Relaxed structures: P63/mmc Tb(10-10) on Ia-3 Pr2O3(100)

6 cells of Tb(10-10) on 1 of Pr2O3(100), with [1-210] along [001]; the film is strained by +2.8% and −0.4% in the plane and −0.8% along its normal. The learned potential PET-MAD placed the film on the substrate, for up to three pairs of terminations. DFT then relaxed up to 6 Å on each side of the interface, with the rest of the substrate held and the rest of the film rigid, and the same atoms of each slab alone.

The interface (96 O, 64 Pr and 48 Tb atoms), relaxed in r2SCAN+rVV10:
208
Lattice="11.216 0 0 0 11.216 0 0 0 50.4" pbc="T T F"
O 1.601 1.501 6.811
O 4.033 9.737 6.814
Pr 0.566 2.927 7.928
Pr 5.058 8.305 7.931
Pr 2.809 0.007 8.019
Pr 8.416 5.614 8.448
O 9.799 3.868 9.106
O 7.042 7.368 9.1
O 4.223 1.483 9.377
O 1.639 4.339 9.354
O 3.98 6.884 9.351
O 1.393 9.741 9.37
O 1.151 1.519 9.713
O 4.458 9.701 9.72
O 7.068 4.445 9.759
O 9.766 6.784 9.758
Pr 2.883 2.855 10.692
Pr 2.723 8.367 10.689
Pr 5.409 0.249 10.812
Pr 0.091 5.287 10.761
Pr 5.514 5.934 10.763
Pr 0.196 10.975 10.808
Pr 8.449 2.919 10.852
Pr 8.376 8.306 10.851
O 9.941 1.387 11.965
O 4.42 4.256 12.005
O 1.194 6.965 12.004
O 6.885 9.829 11.966
O 6.956 1.651 12.211
O 9.872 9.568 12.21
O 3.939 1.216 12.31
O 9.525 4.353 12.254
O 7.309 6.864 12.251
O 1.662 10.008 12.309
O 1.365 3.948 12.404
O 4.246 7.276 12.401
Pr 8.409 0.002 13.251
Pr 2.805 5.61 13.323
Pr 5.272 2.804 13.655
Pr 10.88 2.804 13.655
Pr 0.336 8.412 13.655
Pr 5.944 8.412 13.655
Pr 2.804 0 13.991
Pr 8.412 5.608 13.991
O 1.365 1.673 14.882
O 6.973 3.935 14.882
O 9.851 7.281 14.882
O 4.243 9.543 14.882
O 9.543 1.227 15.02
O 3.935 4.381 15.02
O 1.673 6.835 15.02
O 7.281 9.989 15.02
O 4.381 1.365 15.328
O 9.989 4.243 15.328
O 6.835 6.973 15.328
O 1.227 9.851 15.328
Pr 0 0.336 16.459
Pr 2.804 2.804 16.459
Pr 8.412 2.804 16.459
Pr 5.608 5.272 16.459
Pr 0 5.944 16.459
Pr 2.804 8.412 16.459
Pr 8.412 8.412 16.459
Pr 5.608 10.88 16.459
O 6.835 1.365 17.59
O 1.227 4.243 17.59
O 4.381 6.973 17.59
O 9.989 9.851 17.59
O 1.673 1.227 17.898
O 7.281 4.381 17.898
O 9.543 6.835 17.898
O 3.935 9.989 17.898
O 9.851 1.673 18.036
O 4.243 3.935 18.036
O 1.365 7.281 18.036
O 6.973 9.543 18.036
Pr 8.412 0 18.927
Pr 2.804 5.608 18.927
Pr 0.336 2.804 19.263
Pr 5.944 2.804 19.263
Pr 5.272 8.412 19.263
Pr 10.88 8.412 19.263
Pr 2.804 0 19.599
Pr 8.412 5.608 19.599
O 4.243 1.673 20.49
O 9.851 3.935 20.49
O 6.973 7.281 20.49
O 1.365 9.543 20.49
O 7.281 1.227 20.628
O 1.673 4.381 20.628
O 3.935 6.835 20.628
O 9.543 9.989 20.628
O 1.227 1.365 20.936
O 6.835 4.243 20.936
O 9.989 6.973 20.936
O 4.381 9.851 20.936
Pr 5.608 0.336 22.067
Pr 2.804 2.804 22.067
Pr 8.412 2.804 22.067
Pr 0 5.272 22.067
Pr 5.608 5.944 22.067
Pr 2.804 8.412 22.067
Pr 8.412 8.412 22.067
Pr 0 10.88 22.067
O 9.989 1.365 23.198
O 4.381 4.243 23.198
O 1.227 6.973 23.198
O 6.835 9.851 23.198
O 3.935 1.227 23.505
O 9.543 4.381 23.505
O 7.281 6.835 23.505
O 1.673 9.989 23.505
O 6.973 1.673 23.644
O 1.365 3.935 23.644
O 4.243 7.281 23.644
O 9.851 9.543 23.644
Pr 8.412 0 24.535
Pr 2.804 5.608 24.535
Pr 5.311 2.802 24.876
Pr 10.88 2.79 24.885
Pr 0.308 8.415 24.864
Pr 5.942 8.422 24.893
Pr 8.418 5.611 25.205
Pr 2.823 11.213 25.268
O 7.001 3.936 26.12
O 9.841 7.282 26.095
O 9.552 1.2 26.239
O 1.367 1.647 26.233
O 3.946 4.357 26.234
O 1.681 6.87 26.238
O 7.275 10.017 26.245
O 4.263 9.566 26.269
O 4.465 1.359 26.544
O 10.004 4.23 26.53
O 6.838 6.99 26.538
O 1.177 9.855 26.519
Pr 2.866 2.892 27.635
Pr 11.12 0.306 27.689
Pr 5.661 5.299 27.701
Pr 11.198 5.901 27.68
Pr 2.731 8.345 27.652
Pr 5.75 10.9 27.742
Pr 8.479 2.894 27.819
Pr 8.366 8.35 27.787
O 1.492 4.419 28.636
O 4.143 6.811 28.613
O 6.883 1.386 28.994
O 10.027 9.818 28.994
O 9.832 1.556 29.142
O 9.609 6.858 29.102
O 4.276 3.896 29.238
O 7.179 4.306 29.185
O 7.105 9.698 29.188
O 1.329 7.331 29.27
Pr 2.842 5.632 30.02
Pr 8.507 0.032 30.138
Pr 5.894 2.946 30.435
Pr 10.824 8.143 30.438
O 6.811 3.743 32.587
O 8.857 0.043 32.654
Tb 7.986 5.534 32.856
Tb 2.264 1.985 32.978
Tb 2.374 9.251 33.113
Tb 7.713 9.448 33.164
Tb 7.9 1.934 33.344
Tb 2.105 5.731 33.556
Tb 10.737 11.136 33.841
Tb 5.022 3.822 34.033
Tb 4.957 0.1 34.162
Tb 5.02 7.453 34.171
Tb 10.636 7.61 34.224
Tb 10.737 3.748 34.275
Tb 2.23 0.068 36.129
Tb 7.832 7.431 36.092
Tb 7.832 0.035 36.213
Tb 2.298 3.65 36.221
Tb 7.908 3.871 36.226
Tb 2.272 7.665 36.251
Tb 5.125 1.912 37.143
Tb 10.614 1.886 37.122
Tb 5.109 9.407 37.135
Tb 10.598 9.41 37.141
Tb 10.742 5.646 37.177
Tb 5.022 5.654 37.159
Tb 2.261 1.918 39.303
Tb 7.869 1.918 39.303
Tb 2.261 5.656 39.303
Tb 7.869 5.656 39.303
Tb 2.261 9.395 39.303
Tb 7.869 9.395 39.303
Tb 5.064 0.05 40.323
Tb 10.672 0.05 40.323
Tb 5.064 3.789 40.323
Tb 10.672 3.789 40.323
Tb 5.064 7.527 40.323
Tb 10.672 7.527 40.323
Tb 2.26 0.042 42.311
Tb 7.868 0.042 42.311
Tb 2.26 3.78 42.311
Tb 7.868 3.78 42.311
Tb 2.26 7.519 42.311
Tb 7.868 7.519 42.311
Tb 5.062 1.915 43.344
Tb 10.67 1.915 43.344
Tb 5.062 5.654 43.344
Tb 10.67 5.654 43.344
Tb 5.062 9.393 43.344
Tb 10.67 9.393 43.344

The slab of Ia-3 Pr2O3(100) alone (96 O and 64 Pr atoms), relaxed in r2SCAN+rVV10:
160
Lattice="11.216 0 0 0 11.216 0 0 0 38.4" pbc="T T F"
O 1.601 1.501 6.75
O 4.033 9.737 6.753
Pr 0.566 2.927 7.867
Pr 5.058 8.305 7.87
Pr 2.809 0.007 7.957
Pr 8.416 5.614 8.387
O 9.799 3.868 9.045
O 7.042 7.368 9.039
O 4.223 1.483 9.316
O 1.639 4.339 9.293
O 3.98 6.884 9.29
O 1.393 9.741 9.309
O 1.151 1.519 9.652
O 7.068 4.445 9.698
O 9.766 6.784 9.697
O 4.458 9.701 9.659
Pr 2.883 2.855 10.631
Pr 2.723 8.367 10.628
Pr 0.091 5.287 10.7
Pr 5.514 5.934 10.702
Pr 0.196 10.975 10.747
Pr 5.409 0.249 10.751
Pr 8.449 2.919 10.79
Pr 8.376 8.306 10.79
O 9.941 1.387 11.904
O 4.42 4.256 11.943
O 1.194 6.965 11.943
O 6.885 9.829 11.905
O 6.956 1.651 12.15
O 9.872 9.568 12.149
O 3.939 1.216 12.249
O 9.525 4.353 12.193
O 7.309 6.864 12.19
O 1.662 10.008 12.248
O 1.365 3.948 12.343
O 4.246 7.276 12.34
Pr 8.409 0.002 13.19
Pr 2.805 5.61 13.262
Pr 5.272 2.804 13.594
Pr 10.88 2.804 13.594
Pr 0.336 8.412 13.594
Pr 5.944 8.412 13.594
Pr 2.804 0 13.93
Pr 8.412 5.608 13.93
O 1.365 1.673 14.821
O 6.973 3.935 14.821
O 9.851 7.281 14.821
O 4.243 9.543 14.821
O 9.543 1.227 14.959
O 3.935 4.381 14.959
O 1.673 6.835 14.959
O 7.281 9.989 14.959
O 4.381 1.365 15.267
O 9.989 4.243 15.267
O 6.835 6.973 15.267
O 1.227 9.851 15.267
Pr 0 0.336 16.398
Pr 2.804 2.804 16.398
Pr 8.412 2.804 16.398
Pr 5.608 5.272 16.398
Pr 0 5.944 16.398
Pr 2.804 8.412 16.398
Pr 8.412 8.412 16.398
Pr 5.608 10.88 16.398
O 6.835 1.365 17.529
O 1.227 4.243 17.529
O 4.381 6.973 17.529
O 9.989 9.851 17.529
O 1.673 1.227 17.836
O 7.281 4.381 17.836
O 9.543 6.835 17.836
O 3.935 9.989 17.836
O 9.851 1.673 17.975
O 4.243 3.935 17.975
O 1.365 7.281 17.975
O 6.973 9.543 17.975
Pr 8.412 0 18.866
Pr 2.804 5.608 18.866
Pr 0.336 2.804 19.202
Pr 5.944 2.804 19.202
Pr 5.272 8.412 19.202
Pr 10.88 8.412 19.202
Pr 2.804 0 19.538
Pr 8.412 5.608 19.538
O 4.243 1.673 20.429
O 9.851 3.935 20.429
O 6.973 7.281 20.429
O 1.365 9.543 20.429
O 7.281 1.227 20.567
O 1.673 4.381 20.567
O 3.935 6.835 20.567
O 9.543 9.989 20.567
O 1.227 1.365 20.875
O 6.835 4.243 20.875
O 9.989 6.973 20.875
O 4.381 9.851 20.875
Pr 5.608 0.336 22.006
Pr 2.804 2.804 22.006
Pr 8.412 2.804 22.006
Pr 0 5.272 22.006
Pr 5.608 5.944 22.006
Pr 2.804 8.412 22.006
Pr 8.412 8.412 22.006
Pr 0 10.88 22.006
O 9.989 1.365 23.137
O 4.381 4.243 23.137
O 1.227 6.973 23.137
O 6.835 9.851 23.137
O 3.935 1.227 23.444
O 9.543 4.381 23.444
O 7.281 6.835 23.444
O 1.673 9.989 23.444
O 6.973 1.673 23.583
O 1.365 3.935 23.583
O 4.243 7.281 23.583
O 9.851 9.543 23.583
Pr 8.412 0 24.474
Pr 2.804 5.608 24.474
Pr 5.307 2.787 24.8
Pr 10.855 2.817 24.825
Pr 0.307 8.399 24.834
Pr 5.937 8.428 24.833
Pr 8.439 5.602 25.156
Pr 2.828 11.183 25.222
O 7.035 3.882 26.04
O 1.317 1.602 26.146
O 3.936 4.372 26.099
O 9.852 7.265 26.074
O 9.46 1.255 26.163
O 1.67 6.816 26.22
O 7.323 10.01 26.174
O 4.297 9.587 26.296
O 6.83 6.962 26.407
O 4.381 1.374 26.485
O 10.036 4.245 26.526
O 1.241 9.826 26.497
Pr 10.998 0.288 27.51
Pr 2.797 2.984 27.461
Pr 5.673 5.26 27.557
Pr 2.755 8.24 27.625
Pr 5.867 10.998 27.631
Pr 11.198 5.905 27.738
Pr 8.302 8.274 27.755
Pr 8.461 2.881 27.853
O 4.223 6.753 28.544
O 1.492 4.414 28.686
O 9.979 9.758 28.705
O 6.839 1.457 29.03
O 4.349 3.728 28.954
O 9.9 1.504 29.091
O 7.216 4.448 29.089
O 9.605 6.873 29.115
O 7.013 9.673 29.092
O 1.469 7.481 29.427
Pr 3.049 5.525 30.056
Pr 8.559 11.087 30.128
Pr 10.702 8.323 30.417
Pr 5.898 3.346 30.508
O 4.501 4.685 31.545
O 9.645 9.851 31.6

The strained slab of P63/mmc Tb(10-10) alone (48 Tb atoms), relaxed in r2SCAN+rVV10:
48
Lattice="11.216 0 0 0 11.216 0 0 0 24" pbc="T T F"
Tb 2.314 1.931 6.926
Tb 7.933 1.932 6.925
Tb 2.324 5.67 6.926
Tb 7.924 5.67 6.926
Tb 2.322 9.409 6.926
Tb 7.926 9.409 6.926
Tb 5.124 0.062 7.964
Tb 10.732 0.059 7.966
Tb 5.124 3.798 7.965
Tb 10.731 3.801 7.965
Tb 5.124 7.539 7.967
Tb 10.732 7.538 7.963
Tb 2.321 0.063 9.874
Tb 7.928 0.064 9.874
Tb 2.32 3.802 9.873
Tb 7.928 3.801 9.874
Tb 2.32 7.541 9.874
Tb 7.93 7.54 9.874
Tb 5.124 1.932 10.925
Tb 10.733 1.932 10.924
Tb 5.125 5.671 10.924
Tb 10.733 5.671 10.924
Tb 5.125 9.409 10.924
Tb 10.732 9.409 10.924
Tb 2.323 1.933 13.091
Tb 7.931 1.933 13.091
Tb 2.323 5.672 13.091
Tb 7.931 5.672 13.091
Tb 2.323 9.41 13.091
Tb 7.931 9.41 13.091
Tb 5.126 0.065 14.111
Tb 10.734 0.065 14.111
Tb 5.126 3.804 14.111
Tb 10.734 3.804 14.111
Tb 5.126 7.543 14.111
Tb 10.734 7.543 14.111
Tb 2.322 0.057 16.099
Tb 7.93 0.057 16.099
Tb 2.322 3.796 16.099
Tb 7.93 3.796 16.099
Tb 2.322 7.534 16.099
Tb 7.93 7.534 16.099
Tb 5.124 1.93 17.131
Tb 10.732 1.93 17.131
Tb 5.124 5.669 17.131
Tb 10.732 5.669 17.131
Tb 5.124 9.408 17.131
Tb 10.732 9.408 17.131

The interface (96 O, 64 Pr and 48 Tb atoms), relaxed in r2SCAN+rVV10:
208
Lattice="11.216 0 0 0 11.216 0 0 0 48" pbc="T T F"
Pr 5.839 2.95 6.57
Pr 5.382 8.559 6.578
Pr 2.602 0.275 6.987
Pr 8.618 5.883 6.979
O 4.043 2.166 7.525
O 6.541 4.845 7.455
O 7.177 7.777 7.528
O 4.665 10.439 7.491
O 6.943 1.715 7.829
O 9.632 4.128 7.818
O 4.271 7.317 7.824
O 1.582 9.735 7.814
O 1.372 1.39 8.426
O 9.845 6.992 8.425
O 2.22 5.286 8.791
O 9.009 10.888 8.775
Pr 8.749 2.4 9.22
Pr 2.471 8.014 9.219
Pr 5.653 0.415 9.401
Pr 2.781 3.121 9.373
Pr 11.157 5.272 9.441
Pr 5.561 6.02 9.396
Pr 8.438 8.724 9.377
Pr 0.057 10.881 9.446
O 4.562 4.316 10.623
O 6.661 9.924 10.625
O 10.183 1.318 10.708
O 1.027 6.928 10.704
O 3.987 1.301 10.802
O 7.232 6.907 10.798
O 4.156 7.311 10.844
O 7.064 1.701 10.851
O 9.479 4.23 10.862
O 1.741 9.838 10.864
O 1.382 3.92 11.148
O 9.838 9.532 11.147
Pr 8.433 0.014 11.907
Pr 2.778 5.622 11.9
Pr 5.272 2.804 12.271
Pr 10.88 2.804 12.271
Pr 0.336 8.412 12.271
Pr 5.944 8.412 12.271
Pr 2.804 0 12.607
Pr 8.412 5.608 12.607
O 1.365 1.673 13.497
O 6.973 3.935 13.497
O 9.851 7.281 13.497
O 4.243 9.543 13.497
O 9.543 1.227 13.636
O 3.935 4.381 13.636
O 1.673 6.835 13.636
O 7.281 9.989 13.636
O 4.381 1.365 13.943
O 9.989 4.243 13.943
O 6.835 6.973 13.943
O 1.227 9.851 13.943
Pr 0 0.336 15.075
Pr 2.804 2.804 15.075
Pr 8.412 2.804 15.075
Pr 5.608 5.272 15.075
Pr 0 5.944 15.075
Pr 2.804 8.412 15.075
Pr 8.412 8.412 15.075
Pr 5.608 10.88 15.075
O 6.835 1.365 16.206
O 1.227 4.243 16.206
O 4.381 6.973 16.206
O 9.989 9.851 16.206
O 1.673 1.227 16.513
O 7.281 4.381 16.513
O 9.543 6.835 16.513
O 3.935 9.989 16.513
O 9.851 1.673 16.652
O 4.243 3.935 16.652
O 1.365 7.281 16.652
O 6.973 9.543 16.652
Pr 8.412 0 17.542
Pr 2.804 5.608 17.542
Pr 0.336 2.804 17.879
Pr 5.944 2.804 17.879
Pr 5.272 8.412 17.879
Pr 10.88 8.412 17.879
Pr 2.804 0 18.215
Pr 8.412 5.608 18.215
O 4.243 1.673 19.105
O 9.851 3.935 19.105
O 6.973 7.281 19.105
O 1.365 9.543 19.105
O 7.281 1.227 19.244
O 1.673 4.381 19.244
O 3.935 6.835 19.244
O 9.543 9.989 19.244
O 1.227 1.365 19.551
O 6.835 4.243 19.551
O 9.989 6.973 19.551
O 4.381 9.851 19.551
Pr 5.608 0.336 20.683
Pr 2.804 2.804 20.683
Pr 8.412 2.804 20.683
Pr 0 5.272 20.683
Pr 5.608 5.944 20.683
Pr 2.804 8.412 20.683
Pr 8.412 8.412 20.683
Pr 0 10.88 20.683
O 9.989 1.365 21.814
O 4.381 4.243 21.814
O 1.227 6.973 21.814
O 6.835 9.851 21.814
O 3.935 1.227 22.121
O 9.543 4.381 22.121
O 7.281 6.835 22.121
O 1.673 9.989 22.121
O 6.973 1.673 22.26
O 1.365 3.935 22.26
O 4.243 7.281 22.26
O 9.851 9.543 22.26
Pr 8.412 0 23.15
Pr 2.804 5.608 23.15
Pr 5.281 2.808 23.467
Pr 10.898 2.771 23.468
Pr 0.319 8.379 23.468
Pr 5.935 8.416 23.467
Pr 8.416 5.591 23.81
Pr 2.8 11.198 23.81
O 1.356 1.62 24.75
O 6.981 3.934 24.771
O 9.861 7.229 24.751
O 4.235 9.54 24.773
O 9.543 1.19 24.88
O 3.932 4.381 24.867
O 1.675 6.799 24.881
O 7.285 9.989 24.869
O 4.4 1.367 25.147
O 6.817 6.977 25.147
O 10.004 4.184 25.15
O 1.212 9.791 25.151
Pr 11.197 0.215 26.312
Pr 2.819 2.767 26.292
Pr 8.462 2.779 26.314
Pr 5.6 5.302 26.268
Pr 0.018 5.824 26.311
Pr 2.752 8.388 26.318
Pr 8.396 8.375 26.295
Pr 5.615 10.908 26.269
O 6.841 1.385 27.519
O 1.346 4.182 27.535
O 4.376 6.994 27.524
O 9.869 9.79 27.538
O 1.692 1.13 27.729
O 9.523 6.738 27.731
O 9.833 1.511 27.838
O 4.309 3.935 27.808
O 7.211 4.336 27.823
O 1.381 7.119 27.84
O 6.907 9.54 27.813
O 4.004 9.946 27.829
Tb 5.867 2.857 28.835
Pr 2.868 5.552 28.818
Tb 5.347 8.467 28.842
Pr 8.346 11.165 28.821
Pr 0.191 2.692 28.986
Pr 11.022 8.3 28.991
Tb 8.438 5.547 29.158
Tb 2.78 11.166 29.16
Tb 8.807 2.408 31.735
Tb 11.1 5.242 31.73
Tb 2.421 8.011 31.738
Tb 0.111 10.829 31.725
Tb 2.337 2.289 31.807
Tb 8.836 7.902 31.802
Tb 5.609 1.324 31.905
Tb 5.599 6.829 31.88
Tb 2.255 4.933 33.743
Tb 5.586 9.943 33.744
Tb 8.954 10.547 33.736
Tb 5.617 4.356 33.821
Tb 8.96 4.888 33.907
Tb 2.236 10.496 33.912
Tb 11.174 2.081 34.429
Tb 0.026 7.691 34.428
Tb 3.741 1.932 34.887
Tb 7.407 1.87 34.886
Tb 3.798 7.48 34.883
Tb 7.457 7.541 34.886
Tb 3.731 4.741 36.867
Tb 7.47 4.741 36.867
Tb 11.208 4.741 36.867
Tb 3.731 10.349 36.867
Tb 7.47 10.349 36.867
Tb 11.208 10.349 36.867
Tb 1.863 1.936 37.887
Tb 5.602 1.936 37.887
Tb 9.341 1.936 37.887
Tb 1.863 7.544 37.887
Tb 5.602 7.544 37.887
Tb 9.341 7.544 37.887
Tb 1.855 4.739 39.875
Tb 5.593 4.739 39.875
Tb 9.332 4.739 39.875
Tb 1.855 10.347 39.875
Tb 5.593 10.347 39.875
Tb 9.332 10.347 39.875
Tb 3.728 1.934 40.907
Tb 7.467 1.934 40.907
Tb 11.206 1.934 40.907
Tb 3.728 7.542 40.907
Tb 7.467 7.542 40.907
Tb 11.206 7.542 40.907

The slab of Ia-3 Pr2O3(100) alone (96 O and 64 Pr atoms), relaxed in r2SCAN+rVV10:
160
Lattice="11.216 0 0 0 11.216 0 0 0 35.84" pbc="T T F"
Pr 5.839 2.95 6.603
Pr 5.382 8.559 6.611
Pr 2.602 0.275 7.019
Pr 8.618 5.883 7.012
O 6.541 4.845 7.487
O 4.665 10.439 7.524
O 4.043 2.166 7.557
O 7.177 7.777 7.56
O 1.582 9.735 7.846
O 6.943 1.715 7.861
O 9.632 4.128 7.85
O 4.271 7.317 7.856
O 1.372 1.39 8.459
O 9.845 6.992 8.457
O 2.22 5.286 8.823
O 9.009 10.888 8.808
Pr 8.749 2.4 9.252
Pr 2.471 8.014 9.252
Pr 5.653 0.415 9.434
Pr 2.781 3.121 9.406
Pr 5.561 6.02 9.429
Pr 8.438 8.724 9.409
Pr 11.157 5.272 9.473
Pr 0.057 10.881 9.479
O 10.183 1.318 10.741
O 4.562 4.316 10.656
O 1.027 6.928 10.737
O 6.661 9.924 10.658
O 3.987 1.301 10.835
O 7.232 6.907 10.831
O 7.064 1.701 10.884
O 9.479 4.23 10.895
O 4.156 7.311 10.877
O 1.741 9.838 10.897
O 1.382 3.92 11.181
O 9.838 9.532 11.179
Pr 8.433 0.014 11.94
Pr 2.778 5.622 11.933
Pr 5.272 2.804 12.303
Pr 10.88 2.804 12.303
Pr 0.336 8.412 12.303
Pr 5.944 8.412 12.303
Pr 2.804 0 12.639
Pr 8.412 5.608 12.639
O 1.365 1.673 13.53
O 6.973 3.935 13.53
O 9.851 7.281 13.53
O 4.243 9.543 13.53
O 9.543 1.227 13.669
O 3.935 4.381 13.669
O 1.673 6.835 13.669
O 7.281 9.989 13.669
O 4.381 1.365 13.976
O 9.989 4.243 13.976
O 6.835 6.973 13.976
O 1.227 9.851 13.976
Pr 0 0.336 15.107
Pr 2.804 2.804 15.107
Pr 8.412 2.804 15.107
Pr 5.608 5.272 15.107
Pr 0 5.944 15.107
Pr 2.804 8.412 15.107
Pr 8.412 8.412 15.107
Pr 5.608 10.88 15.107
O 6.835 1.365 16.238
O 1.227 4.243 16.238
O 4.381 6.973 16.238
O 9.989 9.851 16.238
O 1.673 1.227 16.546
O 7.281 4.381 16.546
O 9.543 6.835 16.546
O 3.935 9.989 16.546
O 9.851 1.673 16.684
O 4.243 3.935 16.684
O 1.365 7.281 16.684
O 6.973 9.543 16.684
Pr 8.412 0 17.575
Pr 2.804 5.608 17.575
Pr 0.336 2.804 17.911
Pr 5.944 2.804 17.911
Pr 5.272 8.412 17.911
Pr 10.88 8.412 17.911
Pr 2.804 0 18.247
Pr 8.412 5.608 18.247
O 4.243 1.673 19.138
O 9.851 3.935 19.138
O 6.973 7.281 19.138
O 1.365 9.543 19.138
O 7.281 1.227 19.277
O 1.673 4.381 19.277
O 3.935 6.835 19.277
O 9.543 9.989 19.277
O 1.227 1.365 19.584
O 6.835 4.243 19.584
O 9.989 6.973 19.584
O 4.381 9.851 19.584
Pr 5.608 0.336 20.715
Pr 2.804 2.804 20.715
Pr 8.412 2.804 20.715
Pr 0 5.272 20.715
Pr 5.608 5.944 20.715
Pr 2.804 8.412 20.715
Pr 8.412 8.412 20.715
Pr 0 10.88 20.715
O 9.989 1.365 21.846
O 4.381 4.243 21.846
O 1.227 6.973 21.846
O 6.835 9.851 21.846
O 3.935 1.227 22.154
O 9.543 4.381 22.154
O 7.281 6.835 22.154
O 1.673 9.989 22.154
O 6.973 1.673 22.292
O 1.365 3.935 22.292
O 4.243 7.281 22.292
O 9.851 9.543 22.292
Pr 8.412 0 23.183
Pr 2.804 5.608 23.183
Pr 5.31 2.838 23.462
Pr 10.934 2.803 23.532
Pr 0.282 8.411 23.532
Pr 5.906 8.446 23.462
Pr 2.847 0.016 23.853
Pr 8.369 5.624 23.853
O 6.98 3.925 24.669
O 4.237 9.533 24.669
O 1.491 1.714 24.834
O 9.725 7.322 24.834
O 3.875 4.24 24.898
O 7.341 9.848 24.898
O 4.625 1.325 25.016
O 9.613 1.3 25.011
O 1.603 6.908 25.011
O 6.59 6.933 25.016
O 10.175 4.298 25.166
O 1.04 9.906 25.166
Pr 0.111 0.44 26.321
Pr 5.564 5.266 26.275
Pr 11.105 6.048 26.322
Pr 5.652 10.874 26.275
Pr 8.427 3.159 26.379
Pr 2.788 8.767 26.378
Pr 3.185 2.412 26.468
Pr 8.031 8.02 26.468
O 7.852 5.371 26.961
O 3.363 10.979 26.959
O 6.989 1.409 27.188
O 4.226 7.017 27.189
O 1.301 1.852 27.793
O 9.915 7.46 27.792
O 4.076 4.122 27.918
O 7.14 9.73 27.918
O 0.914 4.992 28.298
O 10.302 10.6 28.297
O 9.521 2.362 28.396
O 1.694 7.971 28.396
Pr 8.196 0.33 28.646
Pr 3.021 5.938 28.646
Pr 0.232 3.052 29.126
Pr 10.985 8.66 29.126
